Relaxed surfaces of Sc8C5F3 (P-4m2)

Miller indices refer to the conventional cell with roughly a = 4.6 Å, c = 9.3 Å. A slab's termination, or an adsorbate's site, needn't be the most stable one. Unless it was free, the lattice is the bulk crystal's, which may come from another functional.

A (100) slab with C2F4Sc8 beyond the crystal's formula (C12F10Sc24), relaxed in PBEsol:
46
Lattice="4.5816 0 0 0 9.4513 0 0 0 28.6448" pbc="T T F"
F 0 2.237 7.421
Sc 0 9.43 7.52
Sc 2.291 2.372 7.597
C 0 9.368 9.571
Sc 0 2.185 9.688
C 2.291 2.462 9.677
Sc 2.291 0.103 9.768
F 2.291 6.934 9.815
Sc 0 7.214 9.85
Sc 2.291 4.613 9.905
F 0 4.858 9.856
C 2.291 0.032 11.966
F 0 2.349 12.031
Sc 2.291 2.314 12.037
C 2.291 4.722 12.035
C 0 7.057 12.016
Sc 0 9.351 12.029
Sc 0 4.914 12.072
Sc 2.291 7.14 12.054
Sc 2.291 0.107 14.322
Sc 0 2.147 14.322
C 2.291 2.408 14.322
Sc 2.291 4.534 14.322
F 0 4.718 14.322
F 2.291 7.13 14.322
Sc 0 7.289 14.322
C 0 9.435 14.322
F 0 2.349 16.614
Sc 2.291 2.314 16.607
C 2.291 4.722 16.609
Sc 0 4.914 16.573
C 0 7.057 16.629
Sc 2.291 7.14 16.591
Sc 0 9.351 16.615
C 2.291 0.032 16.679
Sc 2.291 4.613 18.739
F 0 4.858 18.789
F 2.291 6.934 18.83
Sc 0 7.214 18.795
Sc 2.291 0.103 18.877
Sc 0 2.185 18.957
C 2.291 2.462 18.968
C 0 9.368 19.074
Sc 2.291 2.372 21.048
Sc 0 9.43 21.125
F 0 2.237 21.224

A (100) slab with C4F6Sc16 beyond the crystal's formula (C24F18Sc48), relaxed in PBEsol:
90
Lattice="9.1632 0 0 0 9.4513 0 0 0 28.6448" pbc="T T F"
Sc 4.582 0.034 7.497
F 0 2.247 7.452
Sc 0 9.382 7.524
Sc 2.264 2.369 7.58
Sc 6.899 2.369 7.58
Sc 4.582 2.192 9.588
C 4.582 9.335 9.561
C 0 9.37 9.576
Sc 0 2.17 9.704
C 2.269 2.46 9.673
C 6.894 2.46 9.673
Sc 2.299 0.101 9.766
Sc 6.865 0.101 9.766
F 0 4.857 9.845
F 2.304 6.929 9.801
F 6.859 6.929 9.801
Sc 0 7.213 9.849
Sc 2.298 4.603 9.903
Sc 6.865 4.603 9.903
F 4.582 4.857 9.877
Sc 4.582 7.21 9.862
C 2.293 0.033 11.963
C 6.87 0.033 11.963
F 0 2.345 12.03
Sc 2.298 2.313 12.039
Sc 6.865 2.313 12.039
C 2.291 4.718 12.033
C 6.872 4.718 12.033
C 0 7.053 12.015
C 4.582 7.053 12.025
Sc 0 9.347 12.03
Sc 4.582 9.352 12.026
F 4.582 2.36 12.053
Sc 0 4.913 12.068
Sc 4.582 4.907 12.077
Sc 2.291 7.137 12.054
Sc 6.872 7.137 12.054
Sc 2.29 0.106 14.322
Sc 6.873 0.106 14.322
Sc 0 2.144 14.322
Sc 4.582 2.148 14.322
C 2.29 2.405 14.322
C 6.873 2.405 14.322
Sc 2.286 4.533 14.322
Sc 6.878 4.533 14.322
F 0 4.712 14.322
F 4.582 4.718 14.322
F 2.295 7.127 14.322
F 6.869 7.127 14.322
Sc 0 7.285 14.322
Sc 4.582 7.291 14.322
C 0 9.433 14.322
C 4.582 9.435 14.322
F 0 2.345 16.615
Sc 2.298 2.313 16.606
Sc 6.865 2.313 16.606
F 4.582 2.36 16.592
C 2.291 4.718 16.612
C 6.872 4.718 16.612
Sc 0 4.913 16.577
Sc 4.582 4.907 16.568
C 0 7.053 16.629
Sc 2.291 7.137 16.591
C 4.582 7.053 16.62
Sc 6.872 7.137 16.591
Sc 0 9.347 16.615
Sc 4.582 9.352 16.619
C 2.293 0.033 16.682
C 6.87 0.033 16.682
Sc 2.298 4.603 18.742
Sc 6.865 4.603 18.742
F 0 4.857 18.8
F 4.582 4.857 18.768
F 2.304 6.929 18.844
F 6.859 6.929 18.844
Sc 0 7.213 18.795
Sc 4.582 7.21 18.783
Sc 2.299 0.101 18.878
Sc 6.865 0.101 18.878
Sc 0 2.17 18.941
C 2.269 2.46 18.972
C 6.894 2.46 18.972
Sc 4.582 2.192 19.057
C 4.582 9.335 19.084
C 0 9.37 19.069
Sc 4.582 0.034 21.148
Sc 2.264 2.369 21.065
Sc 6.899 2.369 21.065
Sc 0 9.382 21.121
F 0 2.247 21.193

A (100) slab with C4F6Sc12 beyond the crystal's formula (C24F18Sc44), relaxed in PBEsol:
86
Lattice="4.5816 0 0 0 18.9027 0 0 0 28.6448" pbc="T T F"
F 0 2.239 7.43
Sc 0 18.882 7.528
Sc 2.291 2.389 7.603
Sc 0 11.557 9.607
C 0 18.826 9.577
Sc 0 2.197 9.695
C 2.291 2.46 9.685
F 2.291 7.023 9.708
C 0 9.404 9.661
Sc 2.291 0.103 9.772
F 0 4.81 9.842
Sc 0 7.316 9.829
Sc 2.291 9.57 9.831
C 2.291 11.879 9.753
F 0 14.306 9.764
F 2.291 16.39 9.793
Sc 2.291 4.609 9.898
Sc 2.291 13.978 9.894
Sc 0 16.671 9.852
C 2.291 0.027 11.966
F 0 2.348 12.03
Sc 2.291 2.315 12.041
C 2.291 4.727 12.026
C 0 7.065 12.006
Sc 0 9.358 12.042
C 2.291 9.472 11.997
F 0 11.796 12.03
Sc 2.291 11.759 12.037
C 2.291 14.163 12.02
C 0 16.5 12.014
Sc 2.291 16.577 12.039
Sc 0 18.797 12.033
Sc 0 4.93 12.053
Sc 2.291 7.15 12.054
Sc 0 14.35 12.063
Sc 2.291 0.104 14.322
Sc 0 2.146 14.322
C 2.291 2.412 14.322
Sc 2.291 4.541 14.322
F 0 4.751 14.322
F 2.291 7.118 14.322
Sc 0 7.288 14.322
C 0 9.438 14.322
Sc 2.291 9.556 14.322
Sc 0 11.602 14.322
C 2.291 11.859 14.322
Sc 2.291 13.985 14.322
F 0 14.192 14.322
F 2.291 16.555 14.322
Sc 0 16.731 14.322
C 0 18.882 14.322
F 0 2.348 16.615
Sc 2.291 2.315 16.604
C 2.291 4.727 16.619
Sc 0 4.93 16.592
C 0 7.065 16.639
Sc 2.291 7.15 16.591
Sc 0 9.358 16.603
C 2.291 9.472 16.648
F 0 11.796 16.615
Sc 2.291 11.759 16.608
C 2.291 14.163 16.625
Sc 0 14.35 16.582
C 0 16.5 16.631
Sc 2.291 16.577 16.606
Sc 0 18.797 16.612
C 2.291 0.027 16.679
Sc 2.291 4.609 18.747
F 0 4.81 18.803
Sc 0 7.316 18.816
Sc 2.291 9.57 18.814
Sc 2.291 13.978 18.75
Sc 0 16.671 18.793
Sc 2.291 0.103 18.873
Sc 0 2.197 18.95
F 2.291 7.023 18.936
C 2.291 11.879 18.892
F 0 14.306 18.88
F 2.291 16.39 18.852
C 2.291 2.46 18.96
C 0 9.404 18.984
Sc 0 11.557 19.038
C 0 18.826 19.068
Sc 2.291 2.389 21.042
Sc 0 18.882 21.116
F 0 2.239 21.215

A (100) slab with C2F4Sc6 beyond the crystal's formula (C22F16Sc38), relaxed in PBEsol:
76
Lattice="9.1632 0 0 0 9.4513 0 0 0 24.0632" pbc="T T F"
F 2.022 6.864 7.337
F 7.141 6.864 7.337
C 0 0.02 7.381
Sc 0 2.191 7.387
Sc 4.582 2.316 7.43
Sc 2.243 0.166 7.505
Sc 6.92 0.166 7.505
C 2.312 2.438 7.46
C 6.851 2.438 7.46
F 4.582 4.568 7.545
F 0 4.771 7.475
Sc 2.315 4.578 7.621
Sc 6.848 4.578 7.621
Sc 0 7.323 7.577
C 2.321 9.44 9.641
C 6.842 9.44 9.641
F 0 2.35 9.709
C 2.287 4.714 9.722
C 6.876 4.714 9.722
C 0 7.063 9.728
Sc 2.328 7.125 9.685
Sc 6.835 7.125 9.685
Sc 2.298 2.323 9.753
Sc 6.865 2.323 9.753
F 4.582 2.425 9.762
Sc 0 4.921 9.772
Sc 4.582 4.934 9.766
Sc 4.582 9.291 9.772
Sc 0 9.359 9.751
C 4.582 7.042 9.888
C 0 0.006 12.032
C 4.582 0.033 12.032
Sc 2.291 0.107 12.032
Sc 6.873 0.107 12.032
Sc 0 2.165 12.032
Sc 4.582 2.174 12.032
C 2.278 2.411 12.032
C 6.885 2.411 12.032
Sc 2.293 4.552 12.032
Sc 6.87 4.552 12.032
F 4.582 4.666 12.032
F 0 4.802 12.032
F 2.257 7.101 12.032
F 6.906 7.101 12.032
Sc 0 7.302 12.032
Sc 4.582 7.296 12.032
C 4.582 7.042 14.176
Sc 2.298 2.323 14.31
Sc 6.865 2.323 14.31
F 4.582 2.425 14.301
C 2.287 4.714 14.341
C 6.876 4.714 14.341
Sc 0 4.921 14.291
Sc 4.582 4.934 14.297
C 0 7.063 14.335
Sc 4.582 9.291 14.291
Sc 0 9.359 14.313
F 0 2.35 14.354
Sc 2.328 7.125 14.378
Sc 6.835 7.125 14.378
C 2.321 9.44 14.422
C 6.842 9.44 14.422
Sc 2.315 4.578 16.443
Sc 6.848 4.578 16.443
F 4.582 4.568 16.518
Sc 0 7.323 16.486
Sc 2.243 0.166 16.558
Sc 6.92 0.166 16.558
Sc 4.582 2.316 16.633
C 2.312 2.438 16.604
C 6.851 2.438 16.604
F 0 4.771 16.588
C 0 0.02 16.683
Sc 0 2.191 16.676
F 2.022 6.864 16.726
F 7.141 6.864 16.726

A (100) slab with C2F2Sc4 beyond the crystal's formula (C12F8Sc20), relaxed in PBEsol:
40
Lattice="4.5816 0 0 0 9.4513 0 0 0 24.0632" pbc="T T F"
Sc 0 2.105 7.341
F 0 4.866 7.413
F 2.291 7.005 7.355
C 0 9.4 7.358
Sc 2.291 0.119 7.537
C 2.291 2.434 7.459
Sc 2.291 4.53 7.607
Sc 0 7.31 7.563
C 2.291 0.016 9.7
F 0 2.337 9.728
Sc 2.291 2.309 9.75
C 2.291 4.713 9.718
C 0 7.057 9.72
Sc 0 4.917 9.759
Sc 2.291 7.141 9.762
Sc 0 9.352 9.755
Sc 2.291 0.101 12.032
Sc 0 2.148 12.032
C 2.291 2.41 12.032
Sc 2.291 4.539 12.032
F 0 4.775 12.032
F 2.291 7.095 12.032
Sc 0 7.277 12.032
C 0 9.434 12.032
F 0 2.337 14.335
Sc 2.291 2.309 14.314
C 2.291 4.713 14.346
Sc 0 4.917 14.304
C 0 7.057 14.343
Sc 2.291 7.141 14.301
Sc 0 9.352 14.308
C 2.291 0.016 14.363
Sc 2.291 0.119 16.526
Sc 2.291 4.53 16.456
Sc 0 7.31 16.5
C 2.291 2.434 16.604
Sc 0 2.105 16.722
F 0 4.866 16.65
F 2.291 7.005 16.709
C 0 9.4 16.705

A (100) slab with C4F8Sc10 beyond the crystal's formula (C24F20Sc42), relaxed in PBEsol:
86
Lattice="9.1632 0 0 0 9.4513 0 0 0 28.6448" pbc="T T F"
F 4.912 2.452 7.292
F 8.832 2.452 7.292
Sc 6.872 2.749 7.488
Sc 0.105 2.035 9.266
Sc 4.476 2.035 9.266
C 6.872 2.433 9.573
C 0.006 9.362 9.644
C 4.576 9.362 9.644
F 2.291 7.006 9.677
F 6.872 7.044 9.746
Sc 6.872 0.089 9.829
C 2.291 2.383 9.752
F 0.061 4.849 9.777
F 4.52 4.849 9.777
Sc 4.594 7.277 9.84
Sc 9.151 7.277 9.84
Sc 2.291 0.046 9.853
Sc 2.291 4.489 9.906
Sc 6.872 4.587 9.865
C 6.872 0.045 11.983
Sc 2.291 2.283 12.031
Sc 6.872 2.312 12.028
C 2.291 4.689 12.017
C 6.872 4.706 11.999
Sc 0.001 4.89 12.038
Sc 4.58 4.89 12.038
C 4.585 7.043 12.014
C 9.16 7.043 12.014
Sc 6.872 7.124 12.049
C 2.291 9.439 12.007
Sc 4.583 9.355 12.033
Sc 9.161 9.355 12.033
F 4.588 2.367 12.114
F 9.157 2.367 12.114
Sc 2.291 7.119 12.054
Sc 2.291 0.09 14.322
Sc 6.872 0.101 14.322
Sc 4.586 2.139 14.322
Sc 9.159 2.139 14.322
C 2.291 2.39 14.322
C 6.872 2.407 14.322
Sc 2.291 4.519 14.322
Sc 6.872 4.541 14.322
F 0.01 4.721 14.322
F 4.572 4.721 14.322
F 2.291 7.081 14.322
F 6.872 7.102 14.322
Sc 4.586 7.277 14.322
Sc 9.159 7.277 14.322
C 4.587 9.421 14.322
C 9.158 9.421 14.322
F 4.588 2.367 16.531
F 9.157 2.367 16.531
Sc 2.291 2.283 16.614
Sc 6.872 2.312 16.617
C 2.291 4.689 16.627
C 6.872 4.706 16.646
Sc 0.001 4.89 16.607
Sc 4.58 4.89 16.607
C 4.585 7.043 16.631
C 9.16 7.043 16.631
Sc 2.291 7.119 16.59
Sc 6.872 7.124 16.596
C 2.291 9.439 16.637
Sc 4.583 9.355 16.612
Sc 9.161 9.355 16.612
C 6.872 0.045 16.662
Sc 2.291 4.489 18.739
Sc 2.291 0.046 18.792
Sc 6.872 0.089 18.816
Sc 6.872 4.587 18.78
Sc 4.594 7.277 18.805
Sc 9.151 7.277 18.805
C 2.291 2.383 18.892
F 0.061 4.849 18.867
F 4.52 4.849 18.867
F 6.872 7.044 18.898
F 2.291 7.006 18.968
C 0.006 9.362 19.001
C 4.576 9.362 19.001
C 6.872 2.433 19.072
Sc 0.105 2.035 19.379
Sc 4.476 2.035 19.379
Sc 6.872 2.749 21.157
F 4.912 2.452 21.352
F 8.832 2.452 21.352

A (100) slab with C4F2Sc8 beyond the crystal's formula (C24F14Sc40), relaxed in PBEsol:
78
Lattice="9.1632 0 0 0 9.4513 0 0 0 24.0632" pbc="T T F"
Sc 0 2.126 7.342
Sc 4.582 2.107 7.345
C 2.303 2.441 7.443
C 6.86 2.441 7.443
F 0 4.894 7.364
F 4.582 4.88 7.41
F 2.296 6.988 7.355
F 6.867 6.988 7.355
C 0 9.379 7.359
C 4.582 9.393 7.366
Sc 2.285 0.128 7.529
Sc 6.879 0.128 7.529
Sc 2.284 4.532 7.603
Sc 6.88 4.532 7.603
Sc 0 7.297 7.565
Sc 4.582 7.307 7.563
C 2.289 0.011 9.696
C 6.874 0.011 9.696
Sc 2.264 2.326 9.739
F 4.582 2.344 9.712
Sc 6.9 2.326 9.739
C 2.301 4.726 9.716
C 6.862 4.726 9.716
C 0 7.038 9.719
C 4.582 7.059 9.717
Sc 0 9.365 9.746
Sc 0 4.85 9.761
Sc 4.582 4.914 9.753
Sc 2.286 7.127 9.759
Sc 6.878 7.127 9.759
Sc 4.582 9.353 9.752
Sc 2.291 0.114 12.032
Sc 6.872 0.114 12.032
Sc 0 2.159 12.017
Sc 4.582 2.159 12.047
C 2.291 2.412 12.032
C 6.872 2.412 12.032
Sc 2.291 4.53 12.032
Sc 6.872 4.53 12.032
F 4.582 4.795 12.01
F 2.291 7.078 12.032
F 6.872 7.078 12.032
Sc 0 7.278 12.03
Sc 4.582 7.278 12.033
C 0 9.42 12.039
C 4.582 9.42 12.024
F 0 4.795 12.053
Sc 2.318 2.326 14.324
Sc 6.845 2.326 14.324
C 2.281 4.726 14.348
C 6.882 4.726 14.348
Sc 0 4.914 14.31
Sc 4.582 4.85 14.302
C 4.582 7.038 14.344
C 0 7.059 14.346
Sc 2.296 7.127 14.304
Sc 6.867 7.127 14.304
Sc 0 9.353 14.311
Sc 4.582 9.365 14.317
C 2.293 0.011 14.368
C 6.871 0.011 14.368
F 0 2.344 14.352
Sc 2.297 0.128 16.534
Sc 6.866 0.128 16.534
Sc 2.298 4.532 16.46
Sc 6.865 4.532 16.46
Sc 0 7.307 16.5
Sc 4.582 7.297 16.498
C 2.278 2.441 16.62
C 6.885 2.441 16.62
Sc 0 2.107 16.718
Sc 4.582 2.126 16.722
F 0 4.88 16.653
F 4.582 4.894 16.699
F 2.285 6.988 16.709
F 6.878 6.988 16.709
C 0 9.393 16.697
C 4.582 9.379 16.704

A (100) slab with C4F4Sc12 beyond the crystal's formula (C24F16Sc44), relaxed in PBEsol:
84
Lattice="4.5816 0 0 0 18.9027 0 0 0 28.6448" pbc="T T F"
F 0 2.226 7.403
Sc 0 0.022 7.529
Sc 2.291 2.415 7.614
Sc 0 11.534 9.594
C 0 18.841 9.572
Sc 0 2.274 9.698
C 2.291 2.469 9.675
F 2.291 7.056 9.699
C 0 9.39 9.669
Sc 2.291 0.129 9.773
Sc 0 7.273 9.821
Sc 2.291 9.547 9.834
C 2.291 11.873 9.755
F 0 14.314 9.771
F 2.291 16.395 9.79
Sc 2.291 4.652 9.892
Sc 2.291 13.972 9.895
Sc 0 16.685 9.853
C 2.291 0.033 11.963
Sc 2.291 2.337 12.037
C 2.291 4.723 12.042
Sc 0 4.901 12.021
C 0 7.057 12.009
Sc 0 9.342 12.04
C 2.291 9.465 11.998
Sc 2.291 11.748 12.035
F 0 11.792 12.039
C 2.291 14.163 12.021
C 0 16.504 12.012
Sc 2.291 16.586 12.036
Sc 0 18.81 12.031
F 0 2.333 12.052
Sc 2.291 7.131 12.052
Sc 0 14.354 12.06
Sc 2.291 0.111 14.322
Sc 0 2.154 14.322
C 2.291 2.408 14.322
Sc 2.291 4.539 14.322
F 0 4.736 14.322
F 2.291 7.094 14.322
Sc 0 7.27 14.322
C 0 9.428 14.322
Sc 2.291 9.544 14.322
Sc 0 11.587 14.322
C 2.291 11.851 14.322
Sc 2.291 13.977 14.322
F 0 14.186 14.322
F 2.291 16.564 14.322
Sc 0 16.739 14.322
C 0 18.883 14.322
F 0 2.333 16.593
Sc 2.291 2.337 16.608
C 2.291 4.723 16.602
Sc 0 4.901 16.623
C 0 7.057 16.636
Sc 2.291 7.131 16.593
Sc 0 9.342 16.605
C 2.291 9.465 16.647
Sc 2.291 11.748 16.61
F 0 11.792 16.606
C 2.291 14.163 16.624
Sc 0 14.354 16.585
C 0 16.504 16.633
Sc 2.291 16.586 16.609
Sc 0 18.81 16.614
C 2.291 0.033 16.682
Sc 2.291 13.972 18.749
Sc 2.291 4.652 18.753
Sc 0 7.273 18.823
Sc 2.291 9.547 18.811
Sc 0 16.685 18.792
Sc 2.291 0.129 18.872
Sc 0 2.274 18.947
F 2.291 7.056 18.945
C 2.291 11.873 18.89
F 0 14.314 18.874
F 2.291 16.395 18.855
C 2.291 2.469 18.97
C 0 9.39 18.975
Sc 0 11.534 19.051
C 0 18.841 19.073
Sc 2.291 2.415 21.03
Sc 0 0.022 21.116
F 0 2.226 21.242

A (100) slab with C2Sc4 beyond the crystal's formula (C17F9Sc28), relaxed in PBEsol:
54
Lattice="4.5816 0 0 0 9.4513 0 0 0 28.6448" pbc="T T F"
Sc 0 2.126 7.334
C 2.291 2.444 7.43
F 0 4.904 7.37
F 2.291 6.968 7.355
C 0 9.371 7.36
Sc 2.291 0.137 7.515
Sc 2.291 4.532 7.602
Sc 0 7.294 7.564
C 2.291 0.01 9.683
Sc 2.291 2.328 9.728
C 2.291 4.742 9.714
C 0 7.039 9.722
Sc 0 9.365 9.735
Sc 0 4.851 9.754
Sc 2.291 7.113 9.758
Sc 2.291 0.121 12.031
Sc 0 2.161 12.007
C 2.291 2.416 12.038
Sc 2.291 4.533 12.038
F 0 4.768 12.047
F 2.291 7.086 12.019
Sc 0 7.29 12.033
C 0 9.424 12.013
C 2.291 0.02 14.322
Sc 2.291 2.334 14.322
F 0 2.376 14.322
C 2.291 4.734 14.322
Sc 0 4.91 14.322
C 0 7.037 14.322
Sc 2.291 7.125 14.322
Sc 0 9.334 14.322
Sc 2.291 0.121 16.614
Sc 0 2.161 16.638
C 2.291 2.416 16.607
Sc 2.291 4.533 16.607
F 0 4.768 16.597
F 2.291 7.086 16.626
Sc 0 7.29 16.612
C 0 9.424 16.632
Sc 2.291 2.328 18.917
C 2.291 4.742 18.931
Sc 0 4.851 18.891
C 0 7.039 18.922
Sc 2.291 7.113 18.887
Sc 0 9.365 18.91
C 2.291 0.01 18.962
Sc 2.291 4.532 21.042
Sc 2.291 0.137 21.13
Sc 0 7.294 21.081
C 2.291 2.444 21.215
Sc 0 2.126 21.311
F 0 4.904 21.275
F 2.291 6.968 21.29
C 0 9.371 21.285
